Relaxed structures from a DFT study of the reaction Si4H10(g) → Si2H5* + Si2H5* (dissociative adsorption) at the two atoms of one dimer (bare Ge and bare Ge) on otherwise H-covered Ge(001)-2×1

They can include metastable forms and reference structures, such as a clean host or a free molecule. Learned potentials proposed many of the starting structures, and made any amorphous part.

A slab (Ge112H56Si4), relaxed in r2SCAN+rVV10 with the first 64 atoms held:
172
Lattice="16.001 0 0 0 16.001 0 0 0 27.5" pbc="T T F"
H 2 0.829 6
H 6 0.829 6
H 10.001 0.829 6
H 14.001 0.829 6
H 2 3.171 6
H 6 3.171 6
H 10.001 3.171 6
H 14.001 3.171 6
H 2 4.829 6
H 6 4.829 6
H 10.001 4.829 6
H 14.001 4.829 6
H 2 7.171 6
H 6 7.171 6
H 10.001 7.171 6
H 14.001 7.171 6
H 2 8.83 6
H 6 8.83 6
H 10.001 8.83 6
H 14.001 8.83 6
H 2 11.172 6
H 6 11.172 6
H 10.001 11.172 6
H 14.001 11.172 6
H 2 12.83 6
H 6 12.83 6
H 10.001 12.83 6
H 14.001 12.83 6
H 2 15.172 6
H 6 15.172 6
H 10.001 15.172 6
H 14.001 15.172 6
Ge 2 2 7
Ge 6 2 7
Ge 10.001 2 7
Ge 14.001 2 7
Ge 2 6 7
Ge 6 6 7
Ge 10.001 6 7
Ge 14.001 6 7
Ge 2 10.001 7
Ge 6 10.001 7
Ge 10.001 10.001 7
Ge 14.001 10.001 7
Ge 2 14.001 7
Ge 6 14.001 7
Ge 10.001 14.001 7
Ge 14.001 14.001 7
Ge 0 2 8.414
Ge 4 2 8.414
Ge 8.001 2 8.414
Ge 12.001 2 8.414
Ge 0 6 8.414
Ge 4 6 8.414
Ge 8.001 6 8.414
Ge 12.001 6 8.414
Ge 0 10.001 8.414
Ge 4 10.001 8.414
Ge 8.001 10.001 8.414
Ge 12.001 10.001 8.414
Ge 0 14.001 8.414
Ge 4 14.001 8.414
Ge 8.001 14.001 8.414
Ge 12.001 14.001 8.414
Ge 4.032 0 9.823
Ge 7.971 0 9.823
Ge 12.036 0 9.821
Ge 15.971 0 9.822
Ge 4.026 4 9.82
Ge 7.966 4 9.821
Ge 12.034 4.001 9.822
Ge 15.965 4.001 9.824
Ge 4.028 8.001 9.821
Ge 7.974 8.001 9.822
Ge 12.043 8.001 9.823
Ge 15.968 8.001 9.823
Ge 4.026 12.001 9.821
Ge 7.965 12 9.822
Ge 12.031 11.999 9.825
Ge 15.964 12 9.825
Ge 2.001 0 11.15
Ge 10.006 0 11.145
Ge 1.997 4.001 11.15
Ge 9.998 3.992 11.144
Ge 10.008 8 11.146
Ge 1.999 8.001 11.151
Ge 1.997 12 11.15
Ge 9.994 12.004 11.15
Ge 6.002 0.001 11.32
Ge 14.005 0.001 11.32
Ge 5.995 3.994 11.315
Ge 13.999 4.006 11.328
Ge 6.001 8.002 11.312
Ge 14.007 8 11.331
Ge 5.994 12.007 11.316
Ge 13.998 11.995 11.328
Ge 2 2.001 12.513
Ge 10.008 1.997 12.512
Ge 1.999 6.001 12.514
Ge 10.046 6 12.509
Ge 2.001 10.001 12.515
Ge 10.04 9.994 12.522
Ge 2 14.001 12.513
Ge 10.008 14.004 12.51
Ge 6.001 2 12.785
Ge 14.001 2 12.781
Ge 5.985 6.001 12.767
Ge 13.987 6.002 12.798
Ge 5.984 10.001 12.772
Ge 13.986 9.998 12.799
Ge 6 14.002 12.783
Ge 14.002 14.002 12.78
Ge 8.104 5.956 14.048
Ge 0.118 2.002 14.072
Ge 3.882 2 14.072
Ge 8.124 2.001 14.067
Ge 11.888 2.008 14.075
Ge 0.114 6.001 14.07
Ge 3.88 6 14.078
Ge 11.887 6.089 14.125
Ge 11.886 9.912 14.13
Ge 0.114 10 14.069
Ge 3.88 10.001 14.082
Ge 8.094 10.045 14.071
Ge 0.118 14 14.072
Ge 3.882 14.001 14.073
Ge 8.124 14.007 14.063
Ge 11.888 13.996 14.073
Ge 9.08 7.996 14.949
Ge 0.752 0 15.332
Ge 3.247 0 15.333
Ge 8.76 0.002 15.331
Ge 11.256 0.001 15.33
Ge 0.752 4.003 15.333
Ge 3.248 3.998 15.336
Ge 8.791 3.989 15.333
Ge 11.285 4.029 15.323
Ge 0.745 8 15.332
Ge 3.24 7.999 15.338
Ge 0.751 11.999 15.332
Ge 3.246 12.004 15.338
Ge 8.791 12.025 15.334
Ge 11.286 11.976 15.321
Ge 11.477 7.998 15.71
H 6.776 7.679 16.603
H 0.218 -0.001 16.775
H 3.785 0.001 16.775
H 11.785 0 16.775
H 0.218 4 16.776
H 3.787 4.002 16.777
H 8.213 4.013 16.758
H 11.781 3.99 16.779
H 0.211 7.999 16.775
H 3.77 7.997 16.783
H 0.217 12 16.775
H 3.782 12.005 16.781
H 8.213 12.017 16.759
H 11.784 12.015 16.777
H 8.219 15.998 16.772
H 6.135 9.947 17.084
H 9.697 9.958 17.647
H 9.66 6.109 17.747
Si 6.744 8.722 17.67
H 13.039 6.302 18.352
Si 8.895 9.08 18.541
H 5.876 8.215 18.764
Si 9.965 7.023 18.883
H 12.72 8.64 18.9
Si 12.279 7.256 19.2
H 8.741 9.783 19.846
H 9.347 6.413 20.097
H 12.598 6.968 20.626

A slab (Ge112H56Si4), relaxed in r2SCAN+rVV10 with the first 64 atoms held:
172
Lattice="16.001 0 0 0 16.001 0 0 0 27.5" pbc="T T F"
H 2 0.829 6
H 6 0.829 6
H 10.001 0.829 6
H 14.001 0.829 6
H 2 3.171 6
H 6 3.171 6
H 10.001 3.171 6
H 14.001 3.171 6
H 2 4.829 6
H 6 4.829 6
H 10.001 4.829 6
H 14.001 4.829 6
H 2 7.171 6
H 6 7.171 6
H 10.001 7.171 6
H 14.001 7.171 6
H 2 8.83 6
H 6 8.83 6
H 10.001 8.83 6
H 14.001 8.83 6
H 2 11.172 6
H 6 11.172 6
H 10.001 11.172 6
H 14.001 11.172 6
H 2 12.83 6
H 6 12.83 6
H 10.001 12.83 6
H 14.001 12.83 6
H 2 15.172 6
H 6 15.172 6
H 10.001 15.172 6
H 14.001 15.172 6
Ge 2 2 7
Ge 6 2 7
Ge 10.001 2 7
Ge 14.001 2 7
Ge 2 6 7
Ge 6 6 7
Ge 10.001 6 7
Ge 14.001 6 7
Ge 2 10.001 7
Ge 6 10.001 7
Ge 10.001 10.001 7
Ge 14.001 10.001 7
Ge 2 14.001 7
Ge 6 14.001 7
Ge 10.001 14.001 7
Ge 14.001 14.001 7
Ge 0 2 8.414
Ge 4 2 8.414
Ge 8.001 2 8.414
Ge 12.001 2 8.414
Ge 0 6 8.414
Ge 4 6 8.414
Ge 8.001 6 8.414
Ge 12.001 6 8.414
Ge 0 10.001 8.414
Ge 4 10.001 8.414
Ge 8.001 10.001 8.414
Ge 12.001 10.001 8.414
Ge 0 14.001 8.414
Ge 4 14.001 8.414
Ge 8.001 14.001 8.414
Ge 12.001 14.001 8.414
Ge 4.032 0 9.821
Ge 7.968 0 9.822
Ge 12.03 0 9.823
Ge 15.969 0 9.824
Ge 4.036 4.002 9.826
Ge 7.963 3.999 9.821
Ge 12.03 4.001 9.823
Ge 15.975 3.999 9.82
Ge 4.036 8 9.824
Ge 7.961 8.002 9.822
Ge 12.027 8 9.82
Ge 15.975 8.001 9.82
Ge 4.038 11.999 9.825
Ge 7.967 12.001 9.823
Ge 12.031 12 9.823
Ge 15.975 12.001 9.821
Ge 2 0 11.148
Ge 9.995 3.992 11.145
Ge 2.003 8 11.15
Ge 9.995 8.002 11.144
Ge 2.004 12.001 11.149
Ge 9.999 0.001 11.151
Ge 2.002 4.002 11.15
Ge 9.999 12.004 11.15
Ge 5.999 0 11.32
Ge 13.998 0 11.322
Ge 6.003 4.01 11.331
Ge 14.005 3.992 11.312
Ge 5.997 8.001 11.331
Ge 14.001 8.002 11.308
Ge 6.005 11.992 11.33
Ge 14.004 12.008 11.314
Ge 2.002 2 12.511
Ge 9.996 1.999 12.516
Ge 2.001 6.001 12.516
Ge 9.948 5.999 12.502
Ge 2.005 10 12.512
Ge 9.962 9.999 12.515
Ge 2.001 14.001 12.512
Ge 9.995 14.003 12.514
Ge 6.003 2.001 12.78
Ge 13.998 2.001 12.786
Ge 6.024 6.007 12.803
Ge 14.018 6 12.761
Ge 6.027 9.995 12.803
Ge 14.016 10.001 12.766
Ge 6.002 14.001 12.78
Ge 13.999 14.001 12.785
Ge 11.884 5.954 14.01
Ge 11.894 10.041 14.044
Ge 0.118 1.998 14.069
Ge 3.885 2 14.07
Ge 8.115 2.01 14.077
Ge 11.879 2.003 14.077
Ge 0.117 5.998 14.08
Ge 3.889 6.002 14.069
Ge 8.124 6.111 14.136
Ge 8.127 9.893 14.134
Ge 0.121 10.003 14.071
Ge 3.891 9.999 14.069
Ge 0.118 14.002 14.071
Ge 3.884 14 14.071
Ge 8.114 13.994 14.075
Ge 11.878 14.002 14.072
Ge 10.981 7.993 15.029
Ge 0.754 0 15.332
Ge 3.249 0 15.331
Ge 8.744 0.001 15.331
Ge 11.24 0.001 15.335
Ge 0.756 3.994 15.334
Ge 3.252 4.002 15.33
Ge 8.718 4.037 15.316
Ge 11.215 4.005 15.33
Ge 0.755 8.004 15.333
Ge 3.252 8.001 15.333
Ge 0.755 12.003 15.332
Ge 3.251 11.998 15.33
Ge 8.716 11.969 15.314
Ge 11.212 12.01 15.333
Ge 8.537 8.003 15.756
H 12.037 7.646 16.539
H 0.216 0 16.774
H 3.782 0.001 16.774
H 8.215 -0.001 16.777
H 11.778 -0.001 16.778
H 0.222 3.987 16.777
H 3.782 4 16.775
H 8.22 3.99 16.773
H 11.787 4.054 16.76
H 0.216 8.015 16.779
H 3.779 8.002 16.779
H 0.218 12 16.775
H 3.78 12.002 16.775
H 8.219 12.014 16.771
H 11.778 11.992 16.766
H 13.43 9.496 17.187
H 14.478 5.908 17.692
Si 12.569 8.428 17.761
H 9.901 10.097 18.12
H 9.846 6.085 18.173
Si 13.79 6.688 18.751
Si 10.637 9.071 18.902
Si 9.474 7.06 19.231
H 8.006 7.253 19.257
H 12.841 5.809 19.48
H 14.788 7.238 19.702
H 11.05 9.659 20.206
H 9.917 6.505 20.539

A slab (Ge112H56Si4), relaxed in r2SCAN+rVV10 with the first 64 atoms held:
172
Lattice="16.001 0 0 0 16.001 0 0 0 27.5" pbc="T T F"
H 2 0.829 6
H 6 0.829 6
H 10.001 0.829 6
H 14.001 0.829 6
H 2 3.171 6
H 6 3.171 6
H 10.001 3.171 6
H 14.001 3.171 6
H 2 4.829 6
H 6 4.829 6
H 10.001 4.829 6
H 14.001 4.829 6
H 2 7.171 6
H 6 7.171 6
H 10.001 7.171 6
H 14.001 7.171 6
H 2 8.83 6
H 6 8.83 6
H 10.001 8.83 6
H 14.001 8.83 6
H 2 11.172 6
H 6 11.172 6
H 10.001 11.172 6
H 14.001 11.172 6
H 2 12.83 6
H 6 12.83 6
H 10.001 12.83 6
H 14.001 12.83 6
H 2 15.172 6
H 6 15.172 6
H 10.001 15.172 6
H 14.001 15.172 6
Ge 2 2 7
Ge 6 2 7
Ge 10.001 2 7
Ge 14.001 2 7
Ge 2 6 7
Ge 6 6 7
Ge 10.001 6 7
Ge 14.001 6 7
Ge 2 10.001 7
Ge 6 10.001 7
Ge 10.001 10.001 7
Ge 14.001 10.001 7
Ge 2 14.001 7
Ge 6 14.001 7
Ge 10.001 14.001 7
Ge 14.001 14.001 7
Ge 0 2 8.414
Ge 4 2 8.414
Ge 8.001 2 8.414
Ge 12.001 2 8.414
Ge 0 6 8.414
Ge 4 6 8.414
Ge 8.001 6 8.414
Ge 12.001 6 8.414
Ge 0 10.001 8.414
Ge 4 10.001 8.414
Ge 8.001 10.001 8.414
Ge 12.001 10.001 8.414
Ge 0 14.001 8.414
Ge 4 14.001 8.414
Ge 8.001 14.001 8.414
Ge 12.001 14.001 8.414
Ge 4.032 0 9.823
Ge 7.971 0 9.823
Ge 12.037 0 9.821
Ge 15.971 0 9.821
Ge 4.026 4 9.821
Ge 7.966 4 9.821
Ge 12.034 4.001 9.822
Ge 15.965 4.001 9.824
Ge 4.028 8.001 9.821
Ge 7.973 8.001 9.822
Ge 12.043 8.001 9.823
Ge 15.968 8.001 9.823
Ge 4.026 12.001 9.821
Ge 7.965 12 9.822
Ge 12.031 11.998 9.826
Ge 15.964 12 9.825
Ge 10.005 0.001 11.145
Ge 1.997 4.001 11.149
Ge 9.998 3.992 11.145
Ge 10.008 8 11.145
Ge 2.001 0 11.15
Ge 1.999 8.001 11.151
Ge 1.997 12 11.15
Ge 9.993 12.003 11.151
Ge 6.002 0.001 11.32
Ge 14.005 0.001 11.319
Ge 5.996 3.994 11.315
Ge 13.999 4.006 11.327
Ge 6.001 8.002 11.313
Ge 14.007 8.001 11.331
Ge 5.995 12.007 11.317
Ge 13.998 11.994 11.329
Ge 2 2 12.512
Ge 10.007 1.997 12.512
Ge 1.999 6.001 12.514
Ge 10.045 6 12.508
Ge 2.001 10.001 12.516
Ge 10.04 9.993 12.524
Ge 2 14 12.513
Ge 10.008 14.005 12.508
Ge 6.001 2 12.785
Ge 14.002 2 12.781
Ge 5.985 6.001 12.767
Ge 13.987 6.002 12.797
Ge 5.984 10.001 12.772
Ge 13.987 9.998 12.8
Ge 6 14.003 12.784
Ge 14.002 14.002 12.78
Ge 8.105 5.959 14.049
Ge 0.118 2.001 14.072
Ge 3.882 2 14.072
Ge 8.124 2.002 14.069
Ge 11.889 2.008 14.074
Ge 0.114 6.001 14.069
Ge 3.88 6 14.078
Ge 11.887 6.09 14.123
Ge 11.888 9.911 14.131
Ge 0.115 10 14.07
Ge 3.879 10.001 14.083
Ge 8.093 10.046 14.074
Ge 0.118 14 14.073
Ge 3.882 14.001 14.074
Ge 8.124 14.009 14.062
Ge 11.889 13.996 14.07
Ge 9.078 7.998 14.955
Ge 0.752 0 15.332
Ge 3.247 0.001 15.334
Ge 8.76 0.002 15.331
Ge 11.257 0 15.33
Ge 0.751 4.003 15.332
Ge 3.247 3.998 15.336
Ge 8.793 3.991 15.334
Ge 11.288 4.03 15.321
Ge 0.746 8 15.332
Ge 3.24 7.999 15.336
Ge 0.75 11.998 15.334
Ge 3.247 12.004 15.34
Ge 8.793 12.028 15.334
Ge 11.288 11.978 15.319
Ge 11.477 7.997 15.712
H 6.769 7.682 16.593
H 0.218 0 16.775
H 3.785 0.002 16.776
H 0.217 4.001 16.775
H 3.785 4 16.777
H 8.215 4.016 16.759
H 11.787 3.994 16.777
H 0.213 7.998 16.776
H 3.771 7.996 16.781
H 0.215 11.999 16.776
H 3.784 12.004 16.782
H 8.216 12.022 16.759
H 11.787 12.022 16.775
H 8.221 15.998 16.772
H 11.787 15.999 16.774
H 6.117 9.95 17.071
H 9.694 9.957 17.647
H 9.639 6.111 17.749
Si 6.732 8.729 17.657
H 13.022 6.318 18.341
Si 8.881 9.084 18.535
H 5.867 8.214 18.751
Si 9.945 7.025 18.885
H 12.699 8.648 18.907
Si 12.26 7.261 19.197
H 8.725 9.79 19.838
H 9.33 6.413 20.098
H 12.587 6.964 20.619
